Relaxed structures from a DFT study of the coincidence interface of RuAl(110) with N-terminated TiN(111)

They can include metastable forms and reference structures, such as a clean host or a free molecule. Learned potentials proposed many of the starting structures, and made any amorphous part.

A slab (Al51N84Ru51Ti63), relaxed in r2SCAN with the first 42 atoms held:
249
Lattice="-2.9827 8.4365 0 -17.8964 -4.2182 0 0 0 28.1113" pbc="T T F"
Ti -16.239 -3.683 20.889
Ti -11.268 -2.076 20.889
Ti -14.251 -1.473 20.889
Ti -17.234 -0.87 20.889
Ti -6.297 -0.469 20.889
Ti -9.28 0.134 20.889
Ti -12.262 0.737 20.889
Ti -1.326 1.138 20.889
Ti -15.245 1.339 20.889
Ti -4.308 1.741 20.889
Ti -18.228 1.942 20.889
Ti -7.291 2.343 20.889
Ti -10.274 2.946 20.889
Ti -13.257 3.549 20.889
Ti -2.32 3.95 20.889
Ti -16.239 4.151 20.889
Ti -5.303 4.553 20.889
Ti -8.285 5.156 20.889
Ti -11.268 5.758 20.889
Ti -3.314 6.763 20.889
Ti -6.297 7.365 20.889
N -12.925 -2.611 22.111
N -15.908 -2.009 22.111
N -7.954 -1.004 22.111
N -10.937 -0.402 22.111
N 0 0 22.111
N -13.919 0.201 22.111
N -2.983 0.603 22.111
N -16.902 0.803 22.111
N -5.965 1.205 22.111
N -8.948 1.808 22.111
N -11.931 2.41 22.111
N -0.994 2.812 22.111
N -14.914 3.013 22.111
N -3.977 3.415 22.111
N -17.896 3.616 22.111
N -6.96 4.017 22.111
N -9.942 4.62 22.111
N -12.925 5.223 22.111
N -1.988 5.624 22.111
N -4.971 6.227 22.111
N -7.954 6.83 22.111
Al -10.214 -1.562 6.846
Al -7.182 -1.571 6.812
Ru -8.685 0.538 6.779
Ru -5.668 0.538 6.803
Ru -2.681 0.547 6.849
Ru -11.694 0.552 6.825
Al -7.151 2.649 6.826
Al -13.202 2.675 6.85
Al -10.171 2.663 6.802
Ru -11.691 4.771 6.802
Ru -8.653 4.765 6.793
Ru -5.659 4.77 6.838
Al -7.141 6.871 6.843
Ru -17.594 -3.668 6.909
Al -16.144 -1.539 6.924
Al -13.209 -1.548 6.913
Ru -17.644 0.549 6.879
Ru -14.672 0.558 6.864
Al -19.139 2.638 6.923
Al -4.184 2.643 6.868
Al -16.193 2.655 6.902
Al -1.209 2.653 6.913
Ru -17.67 4.766 6.933
Ru -14.713 4.773 6.865
Ru -2.719 4.759 6.871
Al -4.158 6.885 6.892
Ru -8.686 -1.561 8.885
Al -10.157 0.547 8.902
Al -7.193 0.549 8.869
Al -4.186 0.546 8.941
Al -13.17 0.551 8.949
Ru -14.686 2.668 8.942
Ru -11.66 2.652 8.872
Ru -8.666 2.657 8.87
Ru -5.674 2.652 8.935
Al -13.173 4.77 8.929
Al -10.166 4.769 8.878
Al -7.156 4.768 8.91
Ru -8.66 6.886 8.88
Ru -5.651 6.887 8.94
Ru -17.62 -1.56 9.01
Ru -14.683 -1.56 9.024
Ru -11.685 -1.559 8.951
Al -19.145 0.534 8.958
Al -16.165 0.56 8.981
Al -1.207 0.559 8.973
Ru -2.724 2.644 8.978
Ru -17.68 2.679 9.008
Al -16.184 4.779 9.03
Al -4.186 4.763 8.981
Ru -2.707 6.879 9.032
Al -16.176 -3.661 9.086
Al -7.179 -1.567 10.915
Al -13.13 2.661 10.916
Al -10.12 2.663 10.919
Al -7.133 6.881 10.925
Al -10.184 -1.566 10.98
Ru -8.634 0.536 11.026
Ru -11.621 0.564 11.031
Ru -5.698 0.555 11.034
Al -1.246 2.636 10.99
Al -16.23 2.652 11.021
Al -7.167 2.674 10.95
Ru -11.647 4.766 11.027
Ru -8.658 4.782 10.995
Al -13.164 -1.551 11.059
Ru -17.71 0.51 11.109
Ru -14.668 0.552 11.081
Al -4.215 2.658 11.083
Ru -14.675 4.763 11.096
Ru -5.663 4.768 11.074
Al -4.193 6.859 11.092
Al -16.174 -1.576 11.161
Ru -2.712 0.568 11.165
Al -19.179 2.676 11.184
Ru -2.678 4.725 11.179
Ru -17.713 4.804 11.223
Ru -17.733 -3.651 11.263
Al -16.195 0.452 13.021
Al -13.126 0.629 13.012
Ru -8.667 2.588 13.021
Ru -14.665 2.688 13.007
Ru -11.667 2.655 13.008
Al -13.119 4.777 13.04
Al -10.086 4.761 13.015
Al -7.176 4.832 12.991
Ru -8.518 6.94 12.982
Ru -8.588 -1.55 13.05
Al -10.139 0.532 13.1
Al -16.173 4.708 13.117
Al -4.227 4.684 13.129
Ru -5.672 6.972 13.139
Ru -11.667 -1.505 13.178
Al -19.167 0.14 13.246
Al -7.124 0.504 13.182
Ru -4.198 0.768 13.187
Ru -17.584 2.552 13.185
Ru -5.806 2.682 13.232
Al -16.191 -3.611 13.351
Ru -14.499 -1.44 13.395
Al -1.244 1.085 13.438
Ru -2.763 6.812 13.372
N -1.07 2.787 14.527
N -17.869 -4.137 14.642
N -2.849 0.535 14.634
N -12.893 -2.642 14.679
N -15.971 -2.09 14.718
N -13.937 0.196 14.747
N -16.935 0.797 14.739
N -6.032 1.188 14.749
N -19.803 1.303 14.736
N -4.059 3.47 14.673
N -6.946 3.978 14.703
N -4.913 6.117 14.743
N -7.967 -0.887 14.829
N -10.928 -0.322 14.759
N -17.92 3.74 14.78
N -8.926 1.764 14.854
N -11.928 2.402 14.923
N -14.922 3.05 14.897
N -9.936 4.57 14.885
N -12.887 5.183 14.862
N -7.975 6.809 14.878
Ti -2.684 2.338 15.738
Ti -17.543 -2.508 15.808
Ti -9.587 -1.526 15.791
Ti -12.555 -0.935 15.753
Ti -15.585 -0.345 15.768
Ti -4.617 0.08 15.805
Ti -13.591 1.896 15.808
Ti -16.595 2.492 15.821
Ti -19.573 3.065 15.786
Ti -8.605 3.488 15.842
Ti -3.66 5.097 15.838
Ti -6.634 5.694 15.815
Ti -9.624 6.32 15.754
Ti -4.653 7.894 15.824
Ti -14.6 -3.145 15.889
Ti -18.566 0.263 15.896
Ti -10.569 1.312 15.872
Ti -5.636 2.891 15.885
Ti -11.592 4.089 15.872
Ti -14.578 4.685 15.908
Ti -7.615 0.682 15.978
N -16.24 -3.679 17.098
N -11.282 -2.048 17.104
N -14.253 -1.455 17.082
N -17.239 -0.874 17.083
N -6.278 -0.474 17.129
N -12.281 0.726 17.135
N -1.313 1.143 17.062
N -15.27 1.334 17.104
N -4.302 1.739 17.067
N -18.234 1.951 17.091
N -2.331 3.928 17.083
N -16.242 4.162 17.136
N -5.301 4.548 17.128
N -8.266 5.155 17.131
N -11.271 5.779 17.134
N -3.298 6.767 17.078
N -6.273 7.362 17.085
N -9.29 0.138 17.158
N -7.279 2.363 17.155
N -10.261 2.94 17.163
N -13.263 3.54 17.15
Ti -12.949 -2.59 18.349
Ti -15.94 -1.986 18.329
Ti -10.939 -0.396 18.332
Ti -13.934 0.202 18.316
Ti -2.972 0.609 18.296
Ti -16.91 0.792 18.332
Ti -19.872 1.391 18.321
Ti -1.01 2.796 18.312
Ti -14.932 3.025 18.35
Ti -3.935 3.408 18.309
Ti -17.9 3.62 18.328
Ti -6.932 4.016 18.349
Ti -20.869 4.22 18.315
Ti -9.926 4.633 18.33
Ti -12.936 5.233 18.35
Ti -4.95 6.22 18.34
Ti -7.935 6.841 18.309
Ti -7.946 -1.009 18.364
Ti -5.938 1.212 18.357
Ti -8.945 1.82 18.378
Ti -11.947 2.424 18.359
N -14.586 -3.139 19.502
N -17.565 -2.543 19.5
N -9.61 -1.534 19.513
N -12.602 -0.929 19.505
N -15.582 -0.328 19.505
N -4.624 0.074 19.505
N -18.562 0.269 19.499
N -7.611 0.672 19.523
N -10.607 1.278 19.519
N -13.593 1.878 19.512
N -2.644 2.276 19.5
N -16.579 2.478 19.506
N -5.624 2.884 19.512
N -19.562 3.084 19.497
N -8.61 3.496 19.516
N -11.602 4.093 19.512
N -14.59 4.697 19.51
N -3.642 5.097 19.506
N -6.613 5.702 19.508
N -9.603 6.302 19.514
N -4.632 7.907 19.491

A slab (Al52N84Ru52Ti63), relaxed in r2SCAN with the first 42 atoms held:
251
Lattice="-2.9827 8.4365 0 -17.8964 -4.2182 0 0 0 28.1113" pbc="T T F"
Ti -16.239 -3.683 20.889
Ti -11.268 -2.076 20.889
Ti -14.251 -1.473 20.889
Ti -17.234 -0.87 20.889
Ti -6.297 -0.469 20.889
Ti -9.28 0.134 20.889
Ti -12.262 0.737 20.889
Ti -1.326 1.138 20.889
Ti -15.245 1.339 20.889
Ti -4.308 1.741 20.889
Ti -18.228 1.942 20.889
Ti -7.291 2.343 20.889
Ti -10.274 2.946 20.889
Ti -13.257 3.549 20.889
Ti -2.32 3.95 20.889
Ti -16.239 4.151 20.889
Ti -5.303 4.553 20.889
Ti -8.285 5.156 20.889
Ti -11.268 5.758 20.889
Ti -3.314 6.763 20.889
Ti -6.297 7.365 20.889
N -12.925 -2.611 22.111
N -15.908 -2.009 22.111
N -7.954 -1.004 22.111
N -10.937 -0.402 22.111
N 0 0 22.111
N -13.919 0.201 22.111
N -2.983 0.603 22.111
N -16.902 0.803 22.111
N -5.965 1.205 22.111
N -8.948 1.808 22.111
N -11.931 2.41 22.111
N -0.994 2.812 22.111
N -14.914 3.013 22.111
N -3.977 3.415 22.111
N -17.896 3.616 22.111
N -6.96 4.017 22.111
N -9.942 4.62 22.111
N -12.925 5.223 22.111
N -1.988 5.624 22.111
N -4.971 6.227 22.111
N -7.954 6.83 22.111
Al -16.935 -2.176 6.824
Al -13.939 -2.167 6.805
Al -10.939 -2.167 6.787
Ru -18.419 -0.064 6.81
Ru -15.446 -0.064 6.797
Ru -12.447 -0.065 6.771
Ru -9.433 -0.066 6.768
Ru -6.448 -0.071 6.78
Ru -3.489 -0.067 6.799
Ru -0.516 -0.061 6.794
Al -16.928 2.048 6.823
Al -13.95 2.037 6.798
Al -10.944 2.035 6.786
Al -7.927 2.044 6.792
Al -4.955 2.045 6.832
Al -2.01 2.039 6.842
Al -19.894 2.056 6.827
Ru -12.441 4.145 6.774
Ru -9.449 4.147 6.769
Ru -6.448 4.15 6.785
Ru -18.404 4.158 6.792
Ru -15.423 4.155 6.785
Ru -3.476 4.151 6.808
Al -7.949 6.247 6.806
Al -10.93 6.256 6.795
Al -4.971 6.262 6.819
Ru -9.433 2.049 8.842
Ru -18.425 -2.177 8.915
Ru -15.431 -2.18 8.878
Ru -12.424 -2.18 8.862
Ru -9.446 -2.18 8.863
Al -16.932 -0.066 8.922
Al -13.934 -0.068 8.885
Al -10.94 -0.064 8.863
Al -7.934 -0.067 8.882
Al -4.972 -0.067 8.908
Al -2.012 -0.071 8.907
Ru -18.407 2.044 8.914
Ru -15.429 2.046 8.893
Ru -12.448 2.049 8.855
Ru -6.446 2.046 8.895
Ru -3.488 2.042 8.941
Al -19.905 4.151 8.895
Al -16.899 4.153 8.904
Al -13.927 4.153 8.899
Al -10.951 4.151 8.881
Al -7.948 4.152 8.878
Al -4.963 4.153 8.915
Al -2.003 4.152 8.931
Ru -9.446 6.258 8.879
Ru -6.467 6.262 8.889
Ru -3.487 6.254 8.903
Al -16.953 -2.184 10.94
Al -13.903 -2.17 10.9
Al -10.893 -2.169 10.939
Al -10.928 2.037 10.863
Al -7.921 2.048 10.925
Al -10.927 6.257 10.938
Ru -15.432 -0.069 11.027
Ru -12.43 -0.06 11.004
Ru -9.433 -0.061 10.964
Ru -6.437 -0.073 11.043
Ru -0.536 -0.109 11.019
Al -19.879 2.041 10.987
Al -16.928 2.049 10.985
Al -13.974 2.038 10.953
Al -4.974 2.048 11.024
Al -2.022 2.035 11.024
Ru -12.443 4.133 11.028
Ru -9.448 4.149 10.996
Ru -18.4 4.156 11.012
Ru -15.392 4.166 11.046
Ru -6.454 4.18 11.022
Al -4.975 6.249 10.973
Al -7.987 6.259 10.952
Ru -18.438 -0.05 11.076
Ru -3.502 -0.098 11.065
Ru -3.479 4.171 11.075
Ru -15.458 -2.16 13.012
Ru -12.495 -2.205 13.021
Al -16.942 -0.104 13.004
Al -10.908 -0.117 12.985
Al -7.953 -0.078 12.951
Al -13.917 -0.031 13.019
Ru -9.398 2.002 13.019
Ru -12.343 2.072 12.986
Al -10.877 4.131 13.048
Al -7.953 4.123 12.99
Al -19.917 4.176 12.972
Al -16.955 4.173 13.035
Ru -18.374 -2.238 13.096
Ru -9.412 -2.209 13.074
Al -5.019 -0.064 13.139
Al -2.064 -0.045 13.065
Ru -15.494 2.075 13.145
Ru -6.468 2.063 13.142
Al -4.922 4.1 13.064
Ru -3.459 2.03 13.172
Al -13.898 4.135 13.193
Al -1.974 4.092 13.161
Ru -9.45 6.225 13.228
Ru -6.46 6.164 13.212
Ru -18.473 2.109 13.292
Ru -3.548 6.301 13.275
N -7.949 -1.059 14.619
N -0.05 0.043 14.65
N -2.03 5.543 14.636
N -7.928 6.909 14.607
N -2.967 0.578 14.742
N -16.824 0.82 14.666
N -4.031 3.418 14.731
N -17.906 3.648 14.724
N -6.986 3.948 14.678
N -9.964 4.63 14.72
N -5.021 6.247 14.702
N -18.912 -1.298 14.792
N -5.918 1.082 14.818
N -14.9 3.14 14.788
N -12.928 5.167 14.784
N -12.924 -2.63 14.893
N -15.929 -1.979 14.886
N -10.946 -0.454 14.853
N -13.895 0.135 14.891
N -8.966 1.769 14.895
N -11.948 2.483 14.871
Ti -13.586 1.886 15.736
Ti -16.541 2.495 15.745
Ti -14.581 -3.1 15.81
Ti -17.595 -2.489 15.826
Ti -9.588 -1.538 15.823
Ti -7.634 0.663 15.813
Ti -10.64 1.277 15.767
Ti -2.692 2.296 15.797
Ti -5.696 2.868 15.798
Ti -19.55 3.109 15.761
Ti -8.65 3.475 15.837
Ti -3.687 5.085 15.842
Ti -12.581 -0.933 15.867
Ti -15.582 -0.329 15.881
Ti -4.646 0.063 15.906
Ti -18.614 0.283 15.875
Ti -11.59 4.099 15.93
Ti -14.541 4.73 15.896
Ti -6.615 5.69 15.88
Ti -9.585 6.28 15.88
Ti -4.646 7.935 15.879
N -16.271 -3.685 17.098
N -14.259 -1.48 17.149
N -17.246 -0.844 17.119
N -6.3 -0.483 17.128
N -9.27 0.119 17.127
N -12.265 0.752 17.137
N -1.344 1.169 17.101
N -15.26 1.374 17.099
N -4.305 1.744 17.112
N -18.24 1.977 17.062
N -7.283 2.325 17.104
N -10.271 2.941 17.129
N -13.262 3.555 17.149
N -2.332 3.97 17.096
N -16.256 4.153 17.139
N -5.305 4.54 17.084
N -8.28 5.153 17.093
N -11.254 5.776 17.123
N -3.32 6.773 17.068
N -6.297 7.356 17.113
N -11.252 -2.071 17.157
Ti -15.934 -1.994 18.342
Ti -7.923 -1.006 18.331
Ti -10.919 -0.398 18.334
Ti -13.934 0.213 18.341
Ti -2.976 0.589 18.337
Ti -16.938 0.824 18.334
Ti -5.965 1.197 18.338
Ti -8.945 1.808 18.318
Ti -11.92 2.416 18.34
Ti -1.004 2.822 18.329
Ti -14.916 3.018 18.34
Ti -3.98 3.421 18.316
Ti -17.919 3.621 18.306
Ti -6.962 4.019 18.312
Ti -9.92 4.628 18.347
Ti -2.027 5.655 18.318
Ti -4.985 6.236 18.322
Ti -7.93 6.827 18.336
Ti -2.997 8.432 18.317
Ti -12.949 -2.597 18.365
Ti -12.914 5.239 18.371
N -14.589 -3.137 19.508
N -17.577 -2.535 19.504
N -9.606 -1.529 19.514
N -12.599 -0.926 19.51
N -15.589 -0.319 19.501
N -4.639 0.075 19.514
N -18.568 0.286 19.498
N -7.616 0.676 19.512
N -10.603 1.276 19.517
N -13.595 1.882 19.51
N -2.661 2.287 19.501
N -16.579 2.491 19.498
N -5.634 2.884 19.499
N -19.561 3.094 19.498
N -8.611 3.483 19.506
N -11.593 4.09 19.517
N -14.581 4.695 19.512
N -3.645 5.096 19.505
N -6.622 5.689 19.512
N -9.604 6.296 19.515
N -4.64 7.909 19.509

A periodic cell (Al78N84Ru78Ti63), relaxed in r2SCAN with the first 68 atoms held:
303
Lattice="-2.9827 8.4365 0 -17.8964 -4.2182 0 0.0428 -0.6317 20.9972" pbc="T T T"
Ru -12.344 -0.328 0.647
Ru -15.31 -0.333 0.707
Ru -9.445 -0.167 0.746
Ru -6.458 -0.172 0.703
Al -2.017 1.908 0.722
Ru -18.322 -0.255 0.8
Ru -3.532 -0.201 0.816
Al -13.904 1.898 0.844
Ru -9.443 3.942 0.786
Ru -12.442 3.996 0.793
Al -10.876 6.091 0.784
Al -16.856 -2.375 0.877
Al -10.854 -2.389 0.931
Al -19.882 1.853 0.915
Al -16.856 1.885 0.944
Al -10.977 1.909 0.869
Al -7.97 1.898 0.943
Al -5.017 1.909 0.903
Ru -18.321 3.964 0.936
Ru -15.392 3.983 0.903
Ru -6.503 4.023 0.887
Ru -3.571 3.98 0.945
Ru -3.426 8.23 0.898
Al -13.868 -2.402 0.983
Al -7.944 6.095 0.951
Al -5.009 6.143 0.951
Ti -1.321 0.803 18.978
Ti -4.257 1.421 18.997
Ti -11.225 5.445 19.04
Ti -3.301 6.458 19.043
Ti -16.229 -4.035 19.106
Ti -11.24 -2.416 19.111
Ti -6.276 -0.769 19.054
Ti -9.238 -0.167 19.084
Ti -12.188 0.433 19.115
Ti -15.205 1.019 19.054
Ti -18.213 1.636 19.056
Ti -7.21 2.055 19.125
Ti -16.2 3.789 19.129
Ti -8.235 4.855 19.067
Ti -6.272 7.06 19.098
Ti -14.247 -1.791 19.224
Ti -17.234 -1.185 19.161
Ti -10.185 2.659 19.166
Ti -13.209 3.204 19.172
Ti -2.273 3.633 19.198
Ti -5.223 4.243 19.158
N -17.883 -4.485 20.042
N -19.894 1.172 20.03
N -3.921 3.05 20.038
N -17.866 3.301 20.034
N -6.909 3.782 20.036
N -18.877 -1.853 20.115
N -2.942 0.342 20.142
N -14.887 2.618 20.118
N -9.933 4.431 20.147
N -4.916 5.973 20.097
N -15.898 -2.361 20.205
N -10.829 -0.697 20.24
N -16.986 0.496 20.206
N -5.9 0.877 20.219
N -8.864 1.603 20.243
N -11.846 2.061 20.219
N -12.892 4.904 20.235
N -12.853 -2.908 20.278
N -7.933 -1.406 20.329
N -13.881 -0.03 20.326
N -7.905 6.545 20.332
Ru -18.413 -2.359 2.878
Ru -15.412 -2.361 2.931
Ru -12.383 -2.336 2.941
Ru -15.365 1.832 2.893
Ru -12.413 1.832 2.87
Ru -9.448 1.834 2.921
Ru -18.372 1.864 2.919
Ru -6.46 1.864 2.932
Ru -3.458 1.892 2.893
Al -10.92 3.965 2.922
Ru -12.386 6.112 2.897
Ru -9.462 6.095 2.867
Ru -3.479 6.082 2.924
Al -16.876 -0.256 2.96
Al -13.91 -0.261 2.96
Al -10.931 -0.245 2.978
Al -7.914 -0.24 2.992
Al -4.968 -0.231 2.986
Al -2.029 -0.241 2.974
Al -19.901 3.969 3.022
Al -16.864 3.971 3.032
Al -13.866 3.971 2.96
Al -7.978 3.972 2.99
Al -1.935 3.983 2.981
Ru -6.479 6.093 2.958
Al -4.989 3.985 3.061
Al -16.917 -2.357 5.038
Al -10.9 -2.358 5.047
Al -16.884 1.866 5.038
Al -13.902 1.859 5.031
Al -10.935 1.858 5.038
Al -1.991 1.869 5.041
Ru -12.406 3.966 5.034
Ru -9.449 3.969 5.046
Al -10.918 6.08 5.037
Al -7.971 6.081 5.042
Al -13.9 -2.358 5.053
Ru -18.38 -0.245 5.067
Ru -15.404 -0.248 5.054
Ru -12.415 -0.248 5.059
Ru -9.428 -0.248 5.074
Ru -6.448 -0.242 5.067
Ru -3.479 -0.238 5.071
Ru -0.508 -0.238 5.071
Al -19.872 1.871 5.052
Al -7.937 1.863 5.053
Al -4.947 1.872 5.052
Ru -18.382 3.978 5.084
Ru -15.378 3.97 5.067
Ru -6.467 3.971 5.091
Ru -3.458 3.974 5.085
Al -4.963 6.082 5.055
Ru -15.401 -2.359 7.142
Ru -12.429 1.862 7.142
Ru -9.42 1.865 7.136
Ru -18.405 -2.351 7.159
Ru -12.396 -2.361 7.155
Ru -9.425 -2.362 7.155
Al -13.911 -0.253 7.174
Al -16.9 -0.248 7.188
Al -10.924 -0.246 7.171
Al -7.916 -0.244 7.185
Al -4.969 -0.244 7.19
Al -2.004 -0.241 7.18
Ru -18.38 1.867 7.173
Ru -15.403 1.863 7.16
Ru -6.437 1.868 7.181
Ru -3.481 1.871 7.193
Al -19.883 3.977 7.174
Al -16.866 3.975 7.189
Al -13.896 3.968 7.186
Al -10.94 3.964 7.175
Al -7.95 3.974 7.174
Al -4.952 3.978 7.189
Al -1.985 3.978 7.196
Ru -9.439 6.078 7.159
Ru -6.459 6.085 7.153
Ru -3.471 6.085 7.168
Al -16.92 -2.352 9.194
Al -13.882 -2.35 9.205
Al -13.951 1.853 9.246
Al -10.898 1.851 9.166
Al -7.908 1.865 9.236
Al -10.919 6.068 9.241
Al -7.973 6.077 9.235
Al -4.955 6.082 9.249
Al -10.875 -2.358 9.253
Ru -9.407 -0.256 9.268
Ru -3.501 -0.275 9.329
Ru -0.521 -0.263 9.286
Ru -18.418 -0.214 9.333
Ru -15.411 -0.246 9.308
Ru -12.408 -0.245 9.303
Al -19.873 1.88 9.267
Al -16.907 1.874 9.266
Al -4.967 1.872 9.305
Al -2.021 1.866 9.267
Ru -12.429 3.944 9.334
Ru -18.371 3.979 9.295
Ru -15.37 3.977 9.349
Ru -9.427 3.972 9.295
Ru -6.438 4.003 9.306
Ru -6.424 -0.258 9.36
Ru -3.473 4.005 9.357
Al -19.914 4.021 11.243
Ru -18.391 -2.364 11.324
Ru -12.461 -2.393 11.329
Ru -15.463 -2.345 11.29
Al -16.927 -0.266 11.283
Al -10.878 -0.306 11.275
Al -7.942 -0.258 11.276
Al -13.902 -0.235 11.311
Al -2.051 -0.211 11.295
Ru -9.383 1.814 11.34
Ru -12.316 1.857 11.282
Al -10.87 3.928 11.324
Al -7.916 3.939 11.284
Al -16.927 3.994 11.349
Ru -9.372 -2.398 11.411
Al -5.011 -0.254 11.442
Ru -3.445 1.841 11.434
Ru -15.461 1.873 11.427
Ru -6.443 1.895 11.441
Al -4.91 3.928 11.358
Al -1.982 3.939 11.384
Ru -18.474 1.952 11.52
Al -13.869 3.93 11.506
Ru -9.429 6.009 11.524
Ru -6.442 6.004 11.48
Ru -3.543 6.166 11.58
N -7.939 -1.339 12.893
N -0.008 -0.323 12.945
N -1.963 5.237 12.898
N -7.911 6.612 12.895
N -2.951 0.301 12.989
N -16.753 0.493 13.017
N -3.998 3.145 13.005
N -17.842 3.348 13.019
N -6.98 3.604 12.981
N -9.944 4.329 13.005
N -5.016 5.903 12.984
N -18.853 -1.63 13.105
N -10.928 -0.767 13.127
N -5.91 0.775 13.077
N -14.863 2.84 13.109
N -12.902 4.864 13.083
N -12.874 -2.964 13.182
N -15.874 -2.312 13.19
N -13.846 -0.184 13.194
N -8.935 1.424 13.188
N -11.923 2.157 13.186
Ti -13.57 1.573 14.025
Ti -19.492 2.778 14
Ti -14.528 -3.413 14.118
Ti -17.539 -2.801 14.094
Ti -9.571 -1.854 14.126
Ti -1.62 -0.814 14.112
Ti -10.621 0.964 14.066
Ti -2.634 2.001 14.052
Ti -16.506 2.173 14.063
Ti -5.658 2.548 14.058
Ti -8.634 3.151 14.099
Ti -3.655 4.773 14.109
Ti -6.605 5.374 14.139
Ti -12.542 -1.253 14.18
Ti -15.526 -0.648 14.168
Ti -4.619 -0.239 14.184
Ti -18.535 -0.031 14.17
Ti -7.608 0.351 14.157
Ti -11.587 3.785 14.227
Ti -14.522 4.403 14.246
Ti -9.567 5.975 14.169
N -18.194 1.663 15.344
N -3.288 6.455 15.321
N -16.223 -4.015 15.383
N -17.197 -1.176 15.405
N -6.278 -0.795 15.398
N -9.25 -0.189 15.43
N -1.315 0.844 15.353
N -15.203 1.047 15.411
N -4.286 1.442 15.37
N -7.261 2.022 15.394
N -10.237 2.627 15.429
N -2.296 3.66 15.361
N -16.204 3.837 15.449
N -5.279 4.229 15.351
N -8.252 4.835 15.365
N -11.228 5.464 15.407
N -6.277 7.036 15.355
N -11.218 -2.378 15.464
N -14.21 -1.806 15.459
N -12.224 0.429 15.453
N -13.212 3.227 15.458
Ti -17.865 -4.544 16.53
Ti -15.884 -2.304 16.646
Ti -18.879 -1.711 16.581
Ti -7.904 -1.324 16.622
Ti -10.86 -0.724 16.643
Ti -2.969 0.263 16.555
Ti -16.87 0.494 16.612
Ti -5.948 0.878 16.603
Ti -19.868 1.119 16.574
Ti -8.915 1.498 16.642
Ti -14.861 2.7 16.643
Ti -3.942 3.11 16.572
Ti -17.857 3.292 16.578
Ti -6.929 3.708 16.582
Ti -9.895 4.328 16.621
Ti -4.984 5.93 16.581
Ti -7.939 6.531 16.602
Ti -12.893 -2.905 16.693
Ti -13.872 -0.131 16.65
Ti -11.902 2.097 16.652
Ti -12.875 4.943 16.669
N -14.534 -3.433 17.841
N -17.537 -2.849 17.775
N -1.643 -0.852 17.76
N -4.616 -0.257 17.817
N -18.537 -0.059 17.813
N -2.632 1.979 17.766
N -16.543 2.164 17.819
N -5.606 2.58 17.795
N -19.53 2.794 17.765
N -8.583 3.185 17.83
N -3.62 4.778 17.771
N -6.594 5.395 17.794
N -9.566 6.001 17.826
N -9.567 -1.83 17.869
N -12.555 -1.249 17.903
N -15.546 -0.675 17.88
N -7.592 0.372 17.859
N -10.565 0.977 17.873
N -13.548 1.546 17.863
N -11.558 3.764 17.854
N -14.529 4.362 17.87
